Relaxed structures from a DFT study of these cases:
- a 2-atom W cluster on β-Si3N4(10-10) with 4.5 NH2 and 4.5 NH per nm²
- a single W adatom on β-Si3N4(10-10) with 4.5 NH2 and 4.5 NH per nm²
- a 3-atom W cluster on β-Si3N4(10-10) with 4.5 NH2 and 4.5 NH per nm²
- a 4-atom W cluster on β-Si3N4(10-10) with 4.5 NH2 and 4.5 NH per nm²
- a 5-atom W cluster on β-Si3N4(10-10) with 4.5 NH2 and 4.5 NH per nm²
- a 6-atom W cluster on β-Si3N4(10-10) with 4.5 NH2 and 4.5 NH per nm²

They can include metastable forms and reference structures, such as a clean host or a free molecule. Learned potentials proposed many of the starting structures, and made any amorphous part.

A slab (H30N54Si36W5, net moment 2 μB), relaxed in r2SCAN+rVV10 with the first 48 atoms held:
125
Lattice="11.5584 0 0 -1.5723 11.451 0 0 0 27.6" pbc="T T F"
H 10.956 0.417 2
H 8.768 2.326 2
H 6.58 4.234 2
H 4.391 6.142 2
H 2.203 8.051 2
H 0.014 9.96 2
H 4.838 0.961 3.159
H 2.649 2.87 3.159
H 0.461 4.778 3.159
H 9.831 6.686 3.159
H 7.642 8.595 3.159
H 5.454 10.504 3.159
Si 10.872 0.317 3.477
Si 8.683 2.225 3.477
Si 6.495 4.134 3.477
Si 4.306 6.042 3.477
Si 2.118 7.951 3.477
Si -0.071 9.859 3.477
N 5.232 0.477 3.956
N 9.247 0.663 3.975
N 3.044 2.386 3.956
N 7.058 2.571 3.975
N 0.855 4.294 3.956
N 4.87 4.48 3.975
N 10.225 6.203 3.956
N 2.681 6.388 3.975
N 8.037 8.111 3.956
N 0.493 8.297 3.975
N 5.848 10.02 3.956
N 9.863 10.205 3.975
N 0.355 1.511 4.179
N 9.725 3.42 4.179
N 7.536 5.328 4.179
N 5.348 7.237 4.179
N 3.159 9.145 4.179
N 0.971 11.054 4.179
Si 1.998 1.186 4.629
Si -0.19 3.095 4.629
Si 9.18 5.004 4.629
Si 6.991 6.912 4.629
Si 4.803 8.82 4.629
Si 2.614 10.729 4.629
Si 6.138 1.516 4.997
Si 3.95 3.425 4.997
Si 1.761 5.333 4.997
Si -0.427 7.242 4.997
Si 8.943 9.15 4.997
Si 6.754 11.059 4.997
N 7.263 0.609 5.927
N 5.056 2.5 5.941
N 2.874 4.42 5.946
N 0.688 6.322 5.949
N 10.053 8.223 5.942
N 7.868 10.138 5.944
N 2.123 1.27 6.364
N -0.065 3.188 6.361
N 9.296 5.109 6.352
N 7.106 7.012 6.363
N 4.909 8.906 6.363
N 2.73 10.808 6.369
Si 3.241 0.347 7.322
Si 1.069 2.278 7.309
Si 10.42 4.193 7.298
Si 8.221 6.08 7.312
Si 6.018 7.988 7.302
Si 3.89 9.94 7.354
Si 7.359 0.705 7.659
Si 5.186 2.612 7.665
Si 3.008 4.549 7.672
Si 0.822 6.454 7.674
Si 10.181 8.348 7.66
Si 8.001 10.291 7.661
N 9.049 0.439 8.091
N 6.825 2.293 8.119
N 4.641 4.191 8.127
N 0.254 8.027 8.143
N 9.633 9.93 8.114
N 2.459 6.13 8.163
N 4.167 1.394 8.326
N 9.499 3.17 8.344
N 1.979 3.332 8.307
N -0.224 5.25 8.281
N 9.106 7.175 8.289
N 4.872 10.913 8.322
N 0.17 1.243 8.388
N 7.322 5.054 8.382
N 5.131 6.938 8.357
N 2.938 8.885 8.392
N 6.925 9.082 8.356
N 0.75 10.78 8.41
Si 10.092 1.62 8.788
Si 7.855 3.475 8.829
Si 5.676 5.371 8.843
Si 3.518 7.326 8.843
Si -0.895 11.107 8.832
Si 1.303 9.198 8.854
H 7.495 8.492 8.971
H 4.59 0.914 9.117
H 2.345 2.883 9.137
H -0.136 4.998 9.254
H 9.158 6.969 9.285
W 5.854 10.207 10.126
N 7.726 3.237 10.529
N 5.39 5.208 10.536
N -1.263 10.926 10.547
N 10.05 1.585 10.566
N 3.455 7.225 10.618
N 1.156 8.916 10.551
H 10.949 1.88 10.939
H 9.33 2.254 10.874
H 7.176 2.47 10.897
H 5.427 4.261 10.888
H 3.663 6.264 10.903
H 2.525 7.53 10.923
H 0.31 8.504 10.918
H -1.247 9.958 10.856
H 4.766 11.372 10.858
H 5.959 5.817 11.129
H 0.897 -0.001 11.191
H 7.819 4.002 11.18
H 1.567 9.564 11.211
W 7.841 10.985 11.249
W 5.101 8.47 11.53
W 7.526 8.518 11.87
W 6.344 10.154 12.964

A slab (H30N54Si36W5), relaxed in PBEsol with the first 48 atoms held:
125
Lattice="11.5584 0 0 -1.5723 11.451 0 0 0 27.6" pbc="T T F"
H 10.956 0.417 2
H 8.768 2.326 2
H 6.58 4.234 2
H 4.391 6.142 2
H 2.203 8.051 2
H 0.014 9.96 2
H 4.838 0.961 3.159
H 2.649 2.87 3.159
H 0.461 4.778 3.159
H 9.831 6.686 3.159
H 7.642 8.595 3.159
H 5.454 10.504 3.159
Si 10.872 0.317 3.477
Si 8.683 2.225 3.477
Si 6.495 4.134 3.477
Si 4.306 6.042 3.477
Si 2.118 7.951 3.477
Si -0.071 9.859 3.477
N 5.232 0.477 3.956
N 9.247 0.663 3.975
N 3.044 2.386 3.956
N 7.058 2.571 3.975
N 0.855 4.294 3.956
N 4.87 4.48 3.975
N 10.225 6.203 3.956
N 2.681 6.388 3.975
N 8.037 8.111 3.956
N 0.493 8.297 3.975
N 5.848 10.02 3.956
N 9.863 10.205 3.975
N 0.355 1.511 4.179
N 9.725 3.42 4.179
N 7.536 5.328 4.179
N 5.348 7.237 4.179
N 3.159 9.145 4.179
N 0.971 11.054 4.179
Si 1.998 1.186 4.629
Si -0.19 3.095 4.629
Si 9.18 5.004 4.629
Si 6.991 6.912 4.629
Si 4.803 8.82 4.629
Si 2.614 10.729 4.629
Si 6.138 1.516 4.997
Si 3.95 3.425 4.997
Si 1.761 5.333 4.997
Si -0.427 7.242 4.997
Si 8.943 9.15 4.997
Si 6.754 11.059 4.997
N 7.257 0.596 5.947
N 7.872 10.143 5.941
N 5.064 2.501 5.954
N 2.881 4.418 5.958
N 0.692 6.327 5.957
N 10.054 8.227 5.951
N 2.109 1.279 6.36
N -0.081 3.186 6.363
N 9.295 5.105 6.361
N 7.114 7.018 6.366
N 4.939 8.948 6.372
N 2.729 10.833 6.365
Si 3.233 0.371 7.328
Si 1.057 2.281 7.321
Si 10.423 4.195 7.32
Si 8.236 6.094 7.327
Si 6.038 7.999 7.315
Si 3.846 9.91 7.317
Si 7.415 0.77 7.665
Si 5.204 2.647 7.683
Si 3.022 4.565 7.693
Si 0.83 6.476 7.691
Si 10.196 8.379 7.678
Si 8.036 10.316 7.658
N 9.069 0.455 8.083
N 6.852 2.324 8.134
N 9.654 9.968 8.118
N 4.663 4.218 8.171
N 2.471 6.146 8.177
N 0.265 8.056 8.162
N 4.204 1.397 8.311
N 1.979 3.346 8.3
N -0.235 5.277 8.301
N 9.099 7.212 8.317
N 0.174 1.26 8.424
N 9.521 3.185 8.415
N 7.344 5.079 8.415
N 5.141 6.967 8.371
N 2.937 8.889 8.374
N 6.957 9.099 8.353
N 0.772 10.813 8.424
N 4.827 10.95 8.355
Si 10.099 1.62 8.859
Si 7.872 3.504 8.899
Si 5.7 5.41 8.899
Si 3.529 7.344 8.891
H 7.566 8.495 8.942
Si 1.317 9.228 8.902
Si -0.865 11.118 8.898
H 4.211 11.387 9.072
H 4.068 1.345 9.324
H 1.987 3.157 9.301
H -0.179 5.05 9.292
H 9.225 6.943 9.294
W 5.912 10.01 10.14
N 10.033 1.554 10.643
N 7.638 3.305 10.578
N 5.439 5.353 10.6
N 1.289 8.948 10.6
N -1.043 10.828 10.572
N 3.411 7.207 10.65
H 3.756 6.261 10.917
H 2.424 7.416 10.913
H 10.975 1.351 11.005
H 7.352 2.389 10.981
H 9.673 2.456 10.99
H 5.704 4.464 11.033
H 0.368 9.096 11.022
H 9.625 10.455 10.957
H 5.884 6.141 11.112
H 2.004 9.498 11.115
H 7.879 4.007 11.277
H -0.408 11.187 11.284
W 7.077 11.438 11.556
W 4.717 8.731 11.671
W 4.999 10.92 12.726
W 6.788 9.362 12.812

A slab (H30N54Si36W5), relaxed in rev-vdW-DF2 with the first 48 atoms held:
125
Lattice="11.5584 0 0 -1.5723 11.451 0 0 0 27.6" pbc="T T F"
H 10.956 0.417 2
H 8.768 2.326 2
H 6.58 4.234 2
H 4.391 6.142 2
H 2.203 8.051 2
H 0.014 9.96 2
H 4.838 0.961 3.159
H 2.649 2.87 3.159
H 0.461 4.778 3.159
H 9.831 6.686 3.159
H 7.642 8.595 3.159
H 5.454 10.504 3.159
Si 10.872 0.317 3.477
Si 8.683 2.225 3.477
Si 6.495 4.134 3.477
Si 4.306 6.042 3.477
Si 2.118 7.951 3.477
Si -0.071 9.859 3.477
N 5.232 0.477 3.956
N 9.247 0.663 3.975
N 3.044 2.386 3.956
N 7.058 2.571 3.975
N 0.855 4.294 3.956
N 4.87 4.48 3.975
N 10.225 6.203 3.956
N 2.681 6.388 3.975
N 8.037 8.111 3.956
N 0.493 8.297 3.975
N 5.848 10.02 3.956
N 9.863 10.205 3.975
N 0.355 1.511 4.179
N 9.725 3.42 4.179
N 7.536 5.328 4.179
N 5.348 7.237 4.179
N 3.159 9.145 4.179
N 0.971 11.054 4.179
Si 1.998 1.186 4.629
Si -0.19 3.095 4.629
Si 9.18 5.004 4.629
Si 6.991 6.912 4.629
Si 4.803 8.82 4.629
Si 2.614 10.729 4.629
Si 6.138 1.516 4.997
Si 3.95 3.425 4.997
Si 1.761 5.333 4.997
Si -0.427 7.242 4.997
Si 8.943 9.15 4.997
Si 6.754 11.059 4.997
N 7.258 0.595 5.95
N 7.869 10.142 5.949
N 5.063 2.498 5.956
N 2.88 4.415 5.961
N 0.69 6.324 5.961
N 10.053 8.226 5.955
N 2.106 1.28 6.363
N -0.085 3.187 6.366
N 9.287 5.101 6.363
N 7.105 7.014 6.371
N 4.934 8.943 6.379
N 2.727 10.831 6.37
Si 3.23 0.372 7.334
Si 1.053 2.282 7.327
Si 10.419 4.195 7.326
Si 8.231 6.093 7.334
Si 6.035 7.997 7.329
Si 3.843 9.908 7.329
Si 7.417 0.773 7.67
Si 5.204 2.651 7.687
Si 3.022 4.566 7.698
Si 0.83 6.477 7.697
Si 10.195 8.379 7.686
Si 8.034 10.315 7.669
N 9.068 0.455 8.105
N 6.854 2.328 8.139
N 9.652 9.969 8.134
N 4.666 4.223 8.17
N 2.474 6.149 8.178
N 0.269 8.059 8.167
N 4.2 1.402 8.318
N 1.983 3.342 8.307
N -0.229 5.272 8.306
N 9.106 7.204 8.318
N 0.171 1.261 8.43
N 9.52 3.189 8.428
N 7.345 5.084 8.436
N 5.144 6.971 8.404
N 2.941 8.893 8.404
N 6.942 9.11 8.366
N 0.773 10.816 8.438
N 4.815 10.964 8.366
Si 10.101 1.626 8.88
Si 7.872 3.507 8.914
Si 5.699 5.407 8.919
Si 3.525 7.339 8.912
Si 1.315 9.23 8.919
Si -0.864 11.123 8.913
H 7.494 8.541 9.035
H 4.177 11.421 9.043
H 4.008 1.402 9.322
H 1.912 3.223 9.316
H -0.272 5.129 9.314
H 9.166 6.989 9.317
W 5.882 10.039 10.203
N 7.643 3.294 10.593
N 5.427 5.308 10.619
N 1.256 8.937 10.617
N -1.04 10.852 10.591
N 10.05 1.565 10.67
N 3.394 7.185 10.675
H 3.718 6.24 10.945
H 2.414 7.378 10.944
H 10.991 1.363 11.029
H 7.327 2.396 10.995
H 9.707 2.466 11.026
H 5.62 4.393 11.031
H 0.324 9.007 11.028
H 9.662 10.434 10.99
H 5.895 6.045 11.171
H 1.922 9.499 11.172
H 7.864 3.997 11.295
H -0.38 11.174 11.296
W 7.093 11.429 11.633
W 4.721 8.711 11.732
W 5.029 10.882 12.85
W 6.828 9.313 12.853

A slab (H30N54Si36W6), relaxed in r2SCAN+rVV10 with the first 48 atoms held:
126
Lattice="11.5584 0 0 -1.5723 11.451 0 0 0 27.6" pbc="T T F"
H 10.956 0.417 2
H 8.768 2.326 2
H 6.58 4.234 2
H 4.391 6.142 2
H 2.203 8.051 2
H 0.014 9.96 2
H 4.838 0.961 3.159
H 2.649 2.87 3.159
H 0.461 4.778 3.159
H 9.831 6.686 3.159
H 7.642 8.595 3.159
H 5.454 10.504 3.159
Si 10.872 0.317 3.477
Si 8.683 2.225 3.477
Si 6.495 4.134 3.477
Si 4.306 6.042 3.477
Si 2.118 7.951 3.477
Si -0.071 9.859 3.477
N 5.232 0.477 3.956
N 9.247 0.663 3.975
N 3.044 2.386 3.956
N 7.058 2.571 3.975
N 0.855 4.294 3.956
N 4.87 4.48 3.975
N 10.225 6.203 3.956
N 2.681 6.388 3.975
N 8.037 8.111 3.956
N 0.493 8.297 3.975
N 5.848 10.02 3.956
N 9.863 10.205 3.975
N 0.355 1.511 4.179
N 9.725 3.42 4.179
N 7.536 5.328 4.179
N 5.348 7.237 4.179
N 3.159 9.145 4.179
N 0.971 11.054 4.179
Si 1.998 1.186 4.629
Si -0.19 3.095 4.629
Si 9.18 5.004 4.629
Si 6.991 6.912 4.629
Si 4.803 8.82 4.629
Si 2.614 10.729 4.629
Si 6.138 1.516 4.997
Si 3.95 3.425 4.997
Si 1.761 5.333 4.997
Si -0.427 7.242 4.997
Si 8.943 9.15 4.997
Si 6.754 11.059 4.997
N 5.059 2.499 5.942
N 2.879 4.419 5.932
N 0.694 6.324 5.933
N 10.053 8.223 5.945
N 7.26 0.602 5.956
N 7.873 10.146 5.956
N 2.111 1.276 6.359
N -0.069 3.204 6.362
N 9.279 5.097 6.357
N 7.09 7 6.36
N 4.903 8.904 6.362
N 2.723 10.816 6.36
Si 3.236 0.36 7.317
Si 1.041 2.264 7.299
Si 10.403 4.179 7.299
Si 8.218 6.091 7.317
Si 6.036 7.998 7.319
Si 3.849 9.908 7.319
Si 3.037 4.579 7.643
Si 0.84 6.49 7.645
Si 7.394 0.746 7.688
Si 5.198 2.649 7.663
Si 10.194 8.369 7.667
Si 8.01 10.288 7.689
N 6.827 2.326 8.147
N 4.657 4.237 8.101
N 2.488 6.164 8.081
N 0.283 8.047 8.108
N 9.035 0.418 8.2
N 9.653 9.939 8.151
N 4.122 1.467 8.284
N 1.956 3.371 8.29
N -0.186 5.237 8.285
N 9.179 7.134 8.281
N 6.965 9.069 8.283
N 4.764 10.99 8.285
N 0.15 1.24 8.368
N 9.504 3.165 8.37
N 7.332 5.082 8.411
N 5.15 6.98 8.424
N 2.954 8.896 8.421
N 0.775 10.799 8.406
Si 10.102 1.626 8.883
Si 7.879 3.497 8.876
Si 5.693 5.385 8.876
Si 3.512 7.321 8.86
Si 1.298 9.22 8.876
Si -0.871 11.129 8.875
H 2.429 2.872 9.059
H -0.7 5.585 9.117
H 4.201 1.238 9.266
H 9.075 7.057 9.285
H 6.946 8.911 9.28
H 4.802 10.784 9.273
W 0.912 4.321 10.119
N 5.524 5.093 10.544
N 1.043 9.014 10.547
N 7.833 3.21 10.569
N -1.137 11.044 10.57
N 10.046 1.553 10.659
N 3.408 7.201 10.65
H 10.363 0.617 10.938
H 9.074 1.729 10.941
H 4.641 4.746 10.938
H 0.812 8.094 10.942
H 6.915 3.325 10.978
H 4.34 7.013 11.014
H 3.082 8.097 11.01
H -0.892 10.15 10.978
H 0.876 0.341 11.114
H 8.513 3.747 11.115
H 6.149 5.456 11.248
H 1.327 9.68 11.248
W 2.044 5.636 11.683
W -0.227 3.031 11.787
W 2.169 3.121 12.225
W -0.444 5.424 12.242
W 1.074 4.503 13.773

A slab (H30N54Si36W6, net moment 2 μB), relaxed in r2SCAN+rVV10 with the first 48 atoms held:
126
Lattice="11.5584 0 0 -1.5723 11.451 0 0 0 27.6" pbc="T T F"
H 10.956 0.417 2
H 8.768 2.326 2
H 6.58 4.234 2
H 4.391 6.142 2
H 2.203 8.051 2
H 0.014 9.96 2
H 4.838 0.961 3.159
H 2.649 2.87 3.159
H 0.461 4.778 3.159
H 9.831 6.686 3.159
H 7.642 8.595 3.159
H 5.454 10.504 3.159
Si 10.872 0.317 3.477
Si 8.683 2.225 3.477
Si 6.495 4.134 3.477
Si 4.306 6.042 3.477
Si 2.118 7.951 3.477
Si -0.071 9.859 3.477
N 5.232 0.477 3.956
N 9.247 0.663 3.975
N 3.044 2.386 3.956
N 7.058 2.571 3.975
N 0.855 4.294 3.956
N 4.87 4.48 3.975
N 10.225 6.203 3.956
N 2.681 6.388 3.975
N 8.037 8.111 3.956
N 0.493 8.297 3.975
N 5.848 10.02 3.956
N 9.863 10.205 3.975
N 0.355 1.511 4.179
N 9.725 3.42 4.179
N 7.536 5.328 4.179
N 5.348 7.237 4.179
N 3.159 9.145 4.179
N 0.971 11.054 4.179
Si 1.998 1.186 4.629
Si -0.19 3.095 4.629
Si 9.18 5.004 4.629
Si 6.991 6.912 4.629
Si 4.803 8.82 4.629
Si 2.614 10.729 4.629
Si 6.138 1.516 4.997
Si 3.95 3.425 4.997
Si 1.761 5.333 4.997
Si -0.427 7.242 4.997
Si 8.943 9.15 4.997
Si 6.754 11.059 4.997
N 7.258 0.595 5.935
N 5.061 2.494 5.943
N 10.052 8.224 5.947
N 7.876 10.149 5.93
N 2.879 4.417 5.953
N 0.696 6.325 5.956
N 2.096 1.282 6.359
N -0.093 3.188 6.361
N 9.277 5.093 6.357
N 7.095 7.002 6.358
N 4.92 8.936 6.365
N 2.716 10.828 6.361
Si 3.219 0.366 7.317
Si 1.037 2.276 7.316
Si 10.405 4.185 7.316
Si 8.219 6.082 7.318
Si 6.021 7.982 7.295
Si 3.834 9.903 7.306
Si 7.403 0.762 7.646
Si 8.031 10.307 7.638
Si 5.196 2.639 7.665
Si 3.011 4.557 7.685
Si 0.822 6.464 7.69
Si 10.182 8.364 7.674
N 9.047 0.433 8.086
N 6.841 2.312 8.118
N 4.652 4.207 8.136
N 9.641 9.954 8.119
N 2.464 6.138 8.195
N 0.255 8.043 8.154
N 4.19 1.396 8.287
N 1.974 3.334 8.284
N -0.232 5.256 8.287
N 9.106 7.182 8.292
N 6.951 9.09 8.286
N 4.809 10.954 8.31
N 0.144 1.252 8.404
N 9.502 3.17 8.402
N 7.323 5.067 8.395
N 5.132 6.961 8.366
N 2.933 8.89 8.379
N 0.757 10.803 8.403
Si 10.071 1.605 8.852
Si 7.855 3.497 8.879
Si 5.681 5.394 8.871
Si 3.526 7.343 8.886
Si 1.303 9.219 8.876
Si -0.877 11.116 8.877
H 7.489 8.527 8.957
H 4.219 11.373 9.037
H 3.949 1.445 9.268
H 1.752 3.355 9.27
H -0.456 5.276 9.273
H 9.076 7.033 9.301
W 5.95 9.982 10.141
N 9.971 1.501 10.638
N 7.629 3.314 10.552
N 5.383 5.268 10.556
N 1.256 8.933 10.568
N -1.034 10.895 10.556
N 3.465 7.258 10.661
H 5.553 4.34 10.925
H 3.789 6.317 10.924
H 2.494 7.429 10.944
H 10.9 1.279 10.996
H 7.375 2.42 10.98
H 9.662 2.403 10.998
H 0.339 8.943 10.994
H 9.717 10.432 10.98
H 5.905 5.941 11.131
H 1.911 9.478 11.131
H 7.857 4.037 11.22
H -0.316 11.133 11.221
W 7.063 11.37 11.683
W 4.811 8.659 11.811
W 7.215 8.551 11.871
W 4.779 10.996 12.527
W 6.54 9.93 13.687

A slab (H30N54Si36W6), relaxed in r2SCAN+rVV10 with the first 48 atoms held:
126
Lattice="11.5584 0 0 -1.5723 11.451 0 0 0 27.6" pbc="T T F"
H 10.956 0.417 2
H 8.768 2.326 2
H 6.58 4.234 2
H 4.391 6.142 2
H 2.203 8.051 2
H 0.014 9.96 2
H 4.838 0.961 3.159
H 2.649 2.87 3.159
H 0.461 4.778 3.159
H 9.831 6.686 3.159
H 7.642 8.595 3.159
H 5.454 10.504 3.159
Si 10.872 0.317 3.477
Si 8.683 2.225 3.477
Si 6.495 4.134 3.477
Si 4.306 6.042 3.477
Si 2.118 7.951 3.477
Si -0.071 9.859 3.477
N 5.232 0.477 3.956
N 9.247 0.663 3.975
N 3.044 2.386 3.956
N 7.058 2.571 3.975
N 0.855 4.294 3.956
N 4.87 4.48 3.975
N 10.225 6.203 3.956
N 2.681 6.388 3.975
N 8.037 8.111 3.956
N 0.493 8.297 3.975
N 5.848 10.02 3.956
N 9.863 10.205 3.975
N 0.355 1.511 4.179
N 9.725 3.42 4.179
N 7.536 5.328 4.179
N 5.348 7.237 4.179
N 3.159 9.145 4.179
N 0.971 11.054 4.179
Si 1.998 1.186 4.629
Si -0.19 3.095 4.629
Si 9.18 5.004 4.629
Si 6.991 6.912 4.629
Si 4.803 8.82 4.629
Si 2.614 10.729 4.629
Si 6.138 1.516 4.997
Si 3.95 3.425 4.997
Si 1.761 5.333 4.997
Si -0.427 7.242 4.997
Si 8.943 9.15 4.997
Si 6.754 11.059 4.997
N 7.26 0.607 5.932
N 5.073 2.512 5.933
N 2.866 4.409 5.944
N 10.059 8.233 5.947
N 7.86 10.129 5.94
N 0.688 6.331 5.952
N 2.109 1.265 6.372
N -0.071 3.175 6.367
N 9.303 5.092 6.362
N 7.114 7.015 6.354
N 4.911 8.901 6.357
N 2.724 10.825 6.365
Si 1.048 2.253 7.327
Si 10.434 4.185 7.309
Si 8.229 6.098 7.302
Si 6.03 7.983 7.309
Si 3.833 9.891 7.297
Si 3.264 0.392 7.363
Si 7.392 0.731 7.642
Si 5.162 2.605 7.667
Si 2.995 4.519 7.671
Si 0.819 6.459 7.682
Si 10.19 8.358 7.672
Si 7.989 10.251 7.657
N 9.024 0.387 8.103
N 6.853 2.32 8.114
N 4.636 4.197 8.112
N 9.616 9.928 8.137
N 2.448 6.092 8.156
N 0.26 8.033 8.18
N 4.223 1.384 8.349
N 1.965 3.309 8.328
N 7.305 5.07 8.345
N -0.22 5.24 8.32
N 9.151 7.145 8.299
N 2.921 8.837 8.335
N 6.933 9.064 8.287
N 4.785 10.963 8.289
N 0.126 1.244 8.428
N 9.527 3.154 8.389
N 5.132 6.958 8.378
N 0.725 10.786 8.383
Si 10.035 1.568 8.825
Si 7.888 3.52 8.786
Si 5.657 5.378 8.83
Si 3.487 7.29 8.842
Si 1.317 9.242 8.871
Si -0.905 11.104 8.855
H 2.362 2.851 9.145
H 0.204 4.75 9.099
H 5.244 10.465 9.051
H 9.482 6.71 9.15
H 7.048 8.807 9.258
H 3.025 10.471 9.962
W 5.165 0.776 10.19
N 5.476 5.137 10.517
N -1.186 10.906 10.544
N 9.613 1.394 10.556
N 7.851 3.475 10.573
N 3.257 7.226 10.553
N 1.195 9.103 10.655
H 9.96 0.488 10.871
H 8.714 3.878 10.932
H 7.077 4.076 10.881
H 5.025 4.297 10.889
H 1.64 8.209 10.908
H 9.877 10.103 10.897
H 3.454 6.328 10.973
H 0.227 9.085 10.956
H 10.105 2.066 11.144
H 3.75 7.957 11.07
H 5.692 5.823 11.222
H -0.59 11.33 11.245
W 7.362 1.39 11.317
W 2.525 10.741 11.655
W 4.641 1.647 12.43
W 4.783 10.926 12.54
W 6.726 1.584 13.631

A slab (H30N54Si36W6), relaxed in PBEsol with the first 48 atoms held:
126
Lattice="11.5584 0 0 -1.5723 11.451 0 0 0 27.6" pbc="T T F"
H 10.956 0.417 2
H 8.768 2.326 2
H 6.58 4.234 2
H 4.391 6.142 2
H 2.203 8.051 2
H 0.014 9.96 2
H 4.838 0.961 3.159
H 2.649 2.87 3.159
H 0.461 4.778 3.159
H 9.831 6.686 3.159
H 7.642 8.595 3.159
H 5.454 10.504 3.159
Si 10.872 0.317 3.477
Si 8.683 2.225 3.477
Si 6.495 4.134 3.477
Si 4.306 6.042 3.477
Si 2.118 7.951 3.477
Si -0.071 9.859 3.477
N 5.232 0.477 3.956
N 9.247 0.663 3.975
N 3.044 2.386 3.956
N 7.058 2.571 3.975
N 0.855 4.294 3.956
N 4.87 4.48 3.975
N 10.225 6.203 3.956
N 2.681 6.388 3.975
N 8.037 8.111 3.956
N 0.493 8.297 3.975
N 5.848 10.02 3.956
N 9.863 10.205 3.975
N 0.355 1.511 4.179
N 9.725 3.42 4.179
N 7.536 5.328 4.179
N 5.348 7.237 4.179
N 3.159 9.145 4.179
N 0.971 11.054 4.179
Si 1.998 1.186 4.629
Si -0.19 3.095 4.629
Si 9.18 5.004 4.629
Si 6.991 6.912 4.629
Si 4.803 8.82 4.629
Si 2.614 10.729 4.629
Si 6.138 1.516 4.997
Si 3.95 3.425 4.997
Si 1.761 5.333 4.997
Si -0.427 7.242 4.997
Si 8.943 9.15 4.997
Si 6.754 11.059 4.997
N 5.062 2.502 5.949
N 2.881 4.42 5.937
N 0.694 6.325 5.939
N 7.263 0.606 5.963
N 10.055 8.226 5.953
N 7.876 10.15 5.964
N 2.123 1.282 6.365
N -0.063 3.209 6.366
N 9.281 5.099 6.362
N 7.093 7 6.366
N 4.907 8.901 6.37
N 2.73 10.818 6.367
Si 3.248 0.367 7.33
Si 1.051 2.275 7.308
Si 10.413 4.189 7.309
Si 8.227 6.097 7.329
Si 6.046 8.005 7.333
Si 3.86 9.914 7.333
Si 7.405 0.756 7.7
Si 5.209 2.659 7.673
Si 3.048 4.591 7.652
Si 0.848 6.498 7.657
Si 10.202 8.377 7.68
Si 8.02 10.3 7.701
N 4.67 4.25 8.107
N 2.505 6.181 8.073
N 0.293 8.058 8.124
N 9.046 0.431 8.218
N 6.837 2.337 8.166
N 9.663 9.949 8.173
N 4.123 1.482 8.313
N 1.975 3.374 8.318
N -0.167 5.236 8.303
N 9.187 7.139 8.303
N 6.968 9.083 8.305
N 4.766 11.004 8.309
N 0.163 1.249 8.382
N 9.514 3.177 8.387
N 7.344 5.096 8.444
N 0.791 10.808 8.435
N 5.169 6.994 8.464
N 2.97 8.909 8.457
Si 10.119 1.643 8.909
Si 7.891 3.507 8.906
Si 5.702 5.391 8.909
Si 3.521 7.325 8.884
Si 1.309 9.226 8.909
Si -0.858 11.141 8.903
H 2.524 2.817 9.005
H -0.658 5.563 9.181
H 4.308 1.165 9.265
H 9.141 7.005 9.314
H 7.033 8.848 9.294
H 4.904 10.711 9.275
W 0.932 4.304 10.106
N 7.864 3.222 10.608
N 5.512 5.06 10.578
N 1.032 9.005 10.584
N -1.124 11.079 10.608
N 10.056 1.566 10.69
N 3.395 7.189 10.677
H 4.589 4.735 10.944
H 10.386 0.614 10.961
H 9.066 1.766 10.958
H 6.942 3.4 11.018
H 4.338 7.004 11.047
H 0.812 8.056 10.964
H 3.046 8.094 11.03
H -0.821 10.192 11.023
H 0.882 0.419 11.126
H 8.583 3.761 11.13
H 6.102 5.466 11.302
H 1.34 9.662 11.3
W 2.047 5.641 11.659
W -0.224 3.035 11.78
W 2.169 3.131 12.249
W -0.454 5.428 12.215
W 1.056 4.529 13.761
